Relaxed structures from a DFT study of the midpoint of the slip by 1/6[11-2] on (111) in a random fcc Cu0.917Ni0.083 alloy

They can include metastable forms and reference structures, such as a clean host or a free molecule. Learned potentials proposed many of the starting structures, and made any amorphous part.

The alloy (Cu66Ni6), relaxed in r2SCAN with the slip held at 50% of its length:
72
Lattice="7.5601 -4.3648 0 0 8.7296 0 0.63 0.3637 12.4012" pbc="T T T"
Cu 5.04 -1.45 1.04
Cu 7.567 -1.443 1.045
Cu 3.774 0.728 1.047
Cu 6.309 0.734 1.035
Cu 5.045 2.907 1.037
Cu 7.559 2.893 1.037
Ni 1.263 5.086 1.049
Cu 3.77 5.087 1.045
Cu 6.301 5.093 1.046
Cu 2.514 7.259 1.046
Cu 1.267 0.728 1.052
Cu 2.52 2.909 1.051
Cu 7.575 -2.908 3.101
Cu 3.773 -0.72 3.103
Cu 6.299 -0.724 3.105
Ni 2.522 1.452 3.102
Cu 5.028 1.454 3.101
Cu 7.565 1.451 3.093
Cu 1.272 3.636 3.102
Cu 3.772 3.626 3.112
Cu 6.3 3.637 3.102
Cu 2.515 5.807 3.103
Cu 5.041 5.819 3.1
Cu 1.265 8.009 3.103
Cu 1.271 2.192 5.148
Cu 6.3 -2.183 5.158
Cu 2.527 0.012 5.16
Cu 5.036 0.004 5.17
Cu 7.571 0.001 5.161
Cu 3.77 2.182 5.162
Cu 6.303 2.182 5.156
Ni 2.519 4.366 5.161
Cu 5.025 4.36 5.161
Cu 7.561 4.365 5.162
Cu 1.268 6.539 5.159
Cu 3.774 6.538 5.155
Cu 7.559 -1.457 7.216
Cu 5.034 -1.445 7.215
Cu 1.277 0.731 7.218
Ni 3.789 0.736 7.227
Cu 6.286 0.731 7.225
Cu 2.524 2.911 7.207
Cu 5.035 2.895 7.224
Cu 7.563 2.911 7.221
Cu 1.263 5.093 7.214
Cu 3.772 5.09 7.21
Cu 6.299 5.088 7.219
Cu 2.527 7.293 7.217
Cu 7.56 -2.915 9.277
Cu 3.787 -0.707 9.264
Cu 6.299 -0.719 9.277
Cu 2.54 1.458 9.266
Ni 5.037 1.456 9.264
Cu 7.544 1.455 9.285
Cu 1.259 3.636 9.277
Cu 3.784 3.636 9.277
Cu 6.293 3.622 9.285
Cu 2.517 5.825 9.279
Cu 5.036 5.822 9.272
Cu 1.256 7.999 9.286
Cu 4.41 -1.814 11.382
Cu 6.932 -1.818 11.386
Cu 0.624 0.351 11.396
Cu 3.151 0.361 11.382
Cu 5.672 0.381 11.376
Cu 1.892 2.541 11.386
Cu 4.421 2.543 11.375
Ni 6.922 2.547 11.384
Cu 0.629 4.74 11.396
Cu 3.141 4.729 11.396
Cu 5.671 4.72 11.387
Cu 1.877 6.901 11.401

The alloy (Cu66Ni6), relaxed in r2SCAN with the slip held at 50% of its length:
72
Lattice="7.5601 -4.3648 0 0 8.7296 0 -0.63 0.3637 12.4014" pbc="T T T"
Cu 5.684 -3.277 1.173
Cu 1.879 -1.085 1.182
Cu 4.41 -1.089 1.177
Cu 6.945 -1.103 1.188
Ni 0.628 1.076 1.159
Cu 3.133 1.093 1.177
Cu 5.668 1.092 1.172
Cu 1.876 3.265 1.183
Cu 4.409 3.278 1.18
Cu 6.939 3.283 1.168
Cu 0.628 5.447 1.189
Cu 3.15 5.457 1.177
Cu 4.41 -2.546 3.234
Cu 6.942 -2.548 3.232
Cu 0.621 -0.351 3.234
Cu 3.15 -0.366 3.241
Cu 5.685 -0.366 3.235
Cu 1.878 1.826 3.227
Cu 4.409 1.818 3.234
Cu 6.933 1.813 3.234
Ni 0.63 4.003 3.241
Cu 3.135 4.001 3.238
Cu 5.672 4.005 3.244
Cu 1.881 6.176 3.239
Ni 6.926 -3.995 5.294
Cu 5.677 -1.83 5.293
Cu 1.875 0.366 5.292
Cu 4.412 0.361 5.294
Cu 6.937 0.363 5.287
Cu 0.626 2.545 5.285
Cu 3.152 2.544 5.294
Cu 5.676 2.561 5.297
Cu 1.889 4.73 5.295
Cu 4.412 4.732 5.302
Cu 0.62 6.928 5.295
Cu 3.147 6.905 5.302
Cu 0.626 1.093 7.343
Cu 5.673 1.09 7.347
Ni 3.147 5.457 7.346
Cu 4.405 -1.105 7.351
Cu 6.931 -1.093 7.354
Cu 3.152 1.092 7.352
Cu 1.897 3.286 7.351
Cu 4.41 3.289 7.36
Cu 6.924 3.286 7.354
Cu 5.666 5.447 7.354
Cu 0.641 5.46 7.35
Cu 1.892 7.632 7.356
Cu 6.924 -2.566 9.42
Cu 3.148 -0.359 9.412
Cu 5.67 -0.367 9.409
Cu 1.89 1.821 9.407
Cu 4.42 1.835 9.409
Cu 6.929 1.825 9.406
Cu 0.631 3.996 9.413
Cu 3.167 4.01 9.402
Ni 5.684 4.002 9.419
Cu 1.897 6.18 9.402
Cu 4.411 6.171 9.398
Cu 0.614 8.369 9.42
Cu 5.678 -1.825 11.472
Cu 1.871 0.363 11.473
Cu 4.409 0.366 11.463
Cu 6.931 0.364 11.471
Cu 0.62 2.529 11.477
Cu 3.147 2.546 11.467
Cu 5.679 2.562 11.459
Cu 1.895 4.723 11.468
Cu 4.432 4.721 11.458
Ni 6.925 4.729 11.474
Cu 0.628 6.914 11.471
Cu 3.155 6.907 11.466

The alloy (Cu66Ni6), relaxed in r2SCAN with the slip held at 50% of its length:
72
Lattice="7.5601 -4.3648 0 0 8.7296 0 0 -0.7275 12.4026" pbc="T T T"
Cu 6.318 -3.641 1.095
Cu 5.043 -1.456 1.11
Cu 2.516 -1.448 1.111
Ni 1.25 0.72 1.094
Cu 3.764 0.726 1.106
Cu 6.299 0.732 1.103
Cu 0.01 2.9 1.123
Cu 2.505 2.891 1.12
Cu 5.038 2.909 1.111
Cu 1.26 5.091 1.112
Cu 3.782 5.087 1.105
Cu 0.004 7.292 1.098
Cu 3.777 -1.456 3.223
Cu 6.312 -1.459 3.223
Cu 0.01 0.733 3.211
Cu 2.507 0.742 3.204
Cu 5.038 0.728 3.217
Ni 1.261 2.912 3.227
Cu 3.769 2.911 3.221
Cu 6.304 2.915 3.228
Cu 0.002 5.079 3.219
Cu 2.513 5.082 3.222
Cu 5.042 5.093 3.215
Cu 1.25 7.281 3.221
Cu 6.308 -2.923 5.279
Cu 2.505 -0.724 5.275
Cu 5.042 -0.729 5.278
Cu 1.256 1.454 5.267
Cu 3.781 1.452 5.277
Cu 6.305 1.469 5.28
Cu 0.007 3.636 5.274
Cu 2.519 3.64 5.281
Cu 5.042 3.641 5.287
Ni 7.556 3.642 5.278
Cu 1.25 5.837 5.279
Cu 3.777 5.814 5.284
Cu 5.035 -2.196 7.335
Cu 1.257 0.001 7.326
Cu 3.782 0.002 7.337
Cu 6.302 -0.001 7.333
Cu 0.001 2.181 7.34
Cu 2.527 2.194 7.335
Cu 5.04 2.196 7.345
Cu 7.553 2.194 7.34
Cu 1.271 4.368 7.336
Ni 3.777 4.368 7.332
Cu 6.295 4.355 7.339
Cu 2.523 6.541 7.339
Cu 7.554 -3.656 9.402
Cu 3.779 -1.451 9.396
Cu 6.298 -1.458 9.393
Cu 2.52 0.73 9.391
Cu 5.051 0.744 9.395
Cu 7.558 0.734 9.39
Cu 1.261 2.904 9.398
Cu 3.796 2.917 9.387
Ni 6.312 2.912 9.404
Cu 2.527 5.089 9.386
Cu 5.041 5.08 9.383
Cu 1.246 7.277 9.401
Cu 6.31 1.473 11.445
Cu 5.063 3.634 11.443
Ni 0.002 8 11.448
Cu 6.304 -2.915 11.452
Cu 2.499 -0.728 11.456
Cu 5.037 -0.724 11.451
Cu 1.252 1.434 11.463
Cu 3.778 1.457 11.452
Cu 0.001 3.635 11.453
Cu 2.523 3.631 11.452
Cu 1.26 5.82 11.451
Cu 3.782 5.818 11.451

The alloy (Cu66Ni6), relaxed in r2SCAN with the slip held at 50% of its length:
72
Lattice="7.5601 -4.3648 0 0 8.7296 0 0.63 0.3637 12.4006" pbc="T T T"
Cu 5.043 -1.456 1.094
Cu 7.57 -1.461 1.105
Ni 1.251 0.718 1.081
Cu 3.76 0.726 1.09
Cu 6.298 0.732 1.089
Cu 2.504 2.898 1.095
Cu 5.038 2.91 1.094
Cu 7.567 2.923 1.084
Cu 1.26 5.085 1.099
Cu 3.785 5.089 1.089
Cu 6.319 5.088 1.083
Cu 2.515 7.279 1.098
Cu 7.576 -2.908 3.149
Cu 2.505 1.459 3.142
Cu 5.036 1.451 3.146
Cu 7.565 1.454 3.147
Cu 3.759 3.633 3.146
Cu 3.783 -0.732 3.155
Cu 6.315 -0.727 3.151
Ni 1.26 3.643 3.154
Cu 6.296 3.641 3.157
Cu 2.511 5.812 3.152
Cu 5.043 5.816 3.151
Cu 1.257 8.018 3.15
Cu 1.884 2.544 5.25
Cu 4.405 -1.825 5.271
Cu 6.939 -1.83 5.26
Ni 0.628 0.368 5.261
Cu 3.137 0.366 5.259
Cu 5.669 0.363 5.26
Cu 4.413 2.547 5.26
Cu 6.939 2.562 5.266
Cu 0.63 4.724 5.251
Cu 3.152 4.73 5.264
Cu 5.676 4.736 5.276
Cu 1.877 6.926 5.262
Cu 6.927 -3.282 7.326
Cu 3.151 -1.097 7.323
Cu 5.665 -1.105 7.32
Cu 1.887 1.092 7.31
Cu 4.413 1.093 7.321
Cu 6.932 1.09 7.315
Cu 0.632 3.271 7.321
Cu 3.158 3.286 7.32
Cu 5.669 3.287 7.329
Cu 1.899 5.459 7.318
Ni 4.406 5.458 7.315
Cu 0.624 7.653 7.325
Cu 5.67 -2.559 9.366
Cu 1.876 -0.361 9.387
Cu 4.408 -0.358 9.381
Cu 6.929 -0.367 9.377
Cu 0.624 1.8 9.388
Cu 3.151 1.821 9.374
Cu 5.682 1.834 9.379
Cu 1.891 3.995 9.381
Cu 4.427 4.009 9.371
Ni 6.942 4.003 9.391
Cu 0.628 6.19 9.373
Cu 3.156 6.18 9.369
Cu 4.411 -1.82 11.434
Cu 6.934 -1.825 11.436
Ni 0.631 0.361 11.436
Cu 3.129 0.363 11.441
Cu 5.668 0.368 11.435
Cu 1.881 2.525 11.443
Cu 4.409 2.548 11.434
Cu 6.94 2.563 11.429
Cu 0.631 4.727 11.436
Cu 3.154 4.723 11.434
Cu 5.692 4.726 11.427
Cu 1.89 6.911 11.435

The alloy (Cu66Ni6), relaxed in r2SCAN with the slip held at 50% of its length:
72
Lattice="7.5601 -4.3648 0 0 8.7296 0 -0.63 0.3637 12.4018" pbc="T T T"
Cu 6.32 -3.641 1.066
Cu 2.516 -1.451 1.08
Cu 5.044 -1.455 1.076
Ni 1.251 0.718 1.062
Cu 3.76 0.726 1.076
Cu 6.297 0.731 1.072
Cu 0.01 2.904 1.087
Cu 2.505 2.899 1.083
Cu 5.038 2.91 1.078
Cu 1.261 5.085 1.083
Cu 3.785 5.089 1.073
Cu 0.005 7.288 1.066
Cu 5.041 -2.911 3.131
Cu 1.253 -0.716 3.128
Cu 3.781 -0.73 3.138
Cu 6.315 -0.728 3.135
Cu 0.01 1.455 3.129
Cu 2.507 1.461 3.125
Cu 5.037 1.455 3.134
Ni 1.259 3.64 3.137
Cu 3.765 3.637 3.136
Cu 6.301 3.641 3.14
Cu 0.005 5.814 3.129
Cu 2.513 5.812 3.136
Cu 6.305 -2.195 5.193
Ni 0.001 0.003 5.186
Cu 2.506 0.004 5.191
Cu 5.041 -0.002 5.194
Cu 1.253 2.183 5.183
Cu 3.778 2.182 5.194
Cu 6.309 2.195 5.19
Cu 0.006 4.364 5.186
Cu 2.513 4.371 5.195
Cu 5.045 4.365 5.198
Cu 3.776 6.542 5.202
Cu 1.255 6.563 5.192
Cu 4.403 -1.103 7.306
Cu 6.932 -1.093 7.308
Cu 0.631 1.089 7.29
Cu 3.15 1.093 7.306
Cu 5.671 1.09 7.299
Cu 1.899 3.285 7.302
Cu 4.412 3.287 7.314
Cu 6.926 3.287 7.301
Cu 5.663 5.45 7.311
Cu 0.638 5.459 7.3
Ni 3.146 5.456 7.302
Cu 1.891 7.633 7.303
Cu 6.925 -2.566 9.371
Cu 3.148 -0.36 9.366
Cu 5.669 -0.367 9.363
Cu 1.89 1.822 9.361
Cu 4.421 1.834 9.361
Cu 6.928 1.826 9.357
Cu 0.631 3.997 9.364
Cu 3.167 4.009 9.357
Ni 5.683 4.003 9.375
Cu 1.897 6.18 9.353
Cu 4.411 6.171 9.353
Cu 0.615 8.368 9.368
Cu 5.674 -1.825 11.42
Cu 1.869 0.364 11.425
Cu 4.407 0.368 11.421
Cu 6.931 0.362 11.421
Cu 0.621 2.526 11.429
Cu 3.149 2.548 11.42
Cu 5.68 2.564 11.413
Cu 1.894 4.722 11.42
Cu 4.432 4.725 11.412
Ni 6.932 4.726 11.42
Cu 0.63 6.911 11.419
Cu 3.152 6.909 11.419

The alloy (Cu66Ni6), relaxed in r2SCAN with the slip held at 50% of its length:
72
Lattice="7.5601 -4.3648 0 0 8.7296 0 0 -0.7275 12.4024" pbc="T T T"
Ni 1.252 0.718 1.049
Cu 6.32 -3.642 1.051
Cu 2.515 -1.452 1.065
Cu 5.043 -1.456 1.059
Cu 3.761 0.727 1.06
Cu 6.296 0.732 1.057
Cu 0.01 2.903 1.07
Cu 2.504 2.899 1.066
Cu 5.038 2.911 1.062
Cu 1.26 5.084 1.069
Cu 3.784 5.09 1.056
Cu 0.005 7.288 1.052
Cu 5.041 -2.911 3.114
Cu 1.253 -0.715 3.115
Cu 3.78 -0.731 3.122
Cu 6.314 -0.729 3.117
Cu 0.01 1.455 3.113
Cu 2.508 1.462 3.109
Cu 5.038 1.455 3.118
Ni 1.26 3.64 3.122
Cu 3.765 3.637 3.117
Cu 6.301 3.641 3.126
Cu 0.004 5.815 3.114
Cu 2.511 5.812 3.12
Ni 7.557 -4.359 5.174
Cu 3.777 -2.191 5.184
Cu 6.306 -2.194 5.173
Cu 2.506 0.003 5.175
Cu 5.041 -0.002 5.175
Cu 1.256 2.182 5.166
Cu 3.781 2.181 5.177
Cu 6.306 2.198 5.179
Cu 0.006 4.365 5.167
Cu 2.519 4.366 5.174
Cu 5.042 4.366 5.184
Cu 1.251 6.566 5.175
Cu 6.299 -3.642 7.229
Cu 2.524 -1.464 7.24
Cu 5.035 -1.47 7.233
Cu 1.255 0.729 7.226
Cu 3.78 0.73 7.238
Cu 6.3 0.731 7.23
Cu -0.001 2.915 7.233
Cu 2.524 2.923 7.236
Cu 5.043 2.919 7.249
Cu 7.555 2.919 7.241
Cu 1.271 5.098 7.229
Ni 3.779 5.087 7.228
Cu 3.78 -1.451 9.347
Cu 6.3 -1.462 9.346
Cu 2.521 0.728 9.347
Cu 5.051 0.745 9.347
Cu 7.557 0.733 9.339
Cu 3.795 2.915 9.345
Cu 2.526 5.094 9.332
Cu 5.04 5.085 9.328
Cu 7.557 -3.659 9.353
Cu 1.261 2.904 9.35
Ni 6.312 2.916 9.36
Cu 1.245 7.275 9.356
Cu 6.305 -2.918 11.404
Cu 2.5 -0.728 11.412
Cu 5.038 -0.723 11.405
Cu 1.251 1.434 11.413
Cu 3.78 1.458 11.406
Cu 6.31 1.474 11.397
Cu 0 3.635 11.405
Cu 2.523 3.633 11.405
Cu 5.063 3.637 11.396
Cu 1.26 5.818 11.404
Cu 3.781 5.818 11.399
Ni 0.002 7.998 11.405

The alloy (Cu66Ni6), relaxed in r2SCAN with the slip held at 50% of its length:
72
Lattice="7.5601 -4.3648 0 0 8.7296 0 0.63 0.3637 12.3994" pbc="T T T"
Cu 5.043 -1.454 1.046
Ni 1.25 0.716 1.032
Cu 3.762 0.727 1.044
Cu 6.297 0.731 1.041
Cu 5.038 2.911 1.044
Cu 7.564 2.921 1.038
Cu 3.785 5.09 1.04
Cu 6.319 5.088 1.038
Cu 2.514 7.28 1.049
Cu 7.571 -1.463 1.057
Cu 2.507 2.901 1.052
Cu 1.261 5.083 1.054
Cu 7.57 -2.911 3.1
Cu 3.779 -0.73 3.107
Cu 6.315 -0.729 3.103
Cu 7.564 1.448 3.099
Cu 2.507 1.462 3.093
Cu 5.038 1.455 3.101
Ni 1.26 3.64 3.109
Cu 3.766 3.638 3.103
Cu 6.3 3.641 3.111
Cu 2.512 5.812 3.104
Cu 5.041 5.819 3.1
Cu 1.251 8.013 3.1
Cu 6.307 -2.194 5.16
Cu 2.504 0.002 5.158
Cu 5.041 -0.001 5.16
Cu 7.567 -0.001 5.154
Cu 1.255 2.181 5.151
Cu 3.782 2.181 5.16
Cu 6.306 2.196 5.161
Cu 2.52 4.366 5.161
Cu 5.042 4.368 5.168
Ni 7.556 4.37 5.16
Cu 3.777 6.541 5.167
Cu 1.251 6.564 5.159
Cu 5.034 -1.468 7.218
Cu 7.56 -1.456 7.222
Cu 1.255 0.729 7.212
Cu 3.779 0.729 7.217
Cu 6.303 0.728 7.214
Cu 2.525 2.921 7.217
Cu 5.041 2.925 7.227
Cu 7.556 2.923 7.217
Cu 1.271 5.095 7.217
Ni 3.779 5.094 7.212
Cu 6.296 5.084 7.218
Cu 2.523 7.267 7.222
Cu 7.555 -2.928 9.288
Cu 3.78 -0.722 9.279
Cu 6.298 -0.728 9.277
Cu 2.516 1.455 9.278
Cu 5.048 1.469 9.272
Cu 7.561 1.465 9.271
Cu 1.26 3.632 9.281
Cu 3.794 3.645 9.264
Ni 6.31 3.637 9.277
Cu 2.531 5.815 9.268
Cu 5.044 5.806 9.264
Cu 1.249 8.005 9.288
Cu 4.411 -1.818 11.384
Cu 6.935 -1.826 11.389
Ni 0.634 0.362 11.396
Cu 3.13 0.363 11.394
Cu 5.668 0.368 11.385
Cu 1.883 2.527 11.399
Cu 4.412 2.551 11.381
Cu 6.937 2.56 11.375
Cu 0.632 4.725 11.389
Cu 3.153 4.723 11.385
Cu 5.69 4.727 11.375
Cu 1.886 6.909 11.387
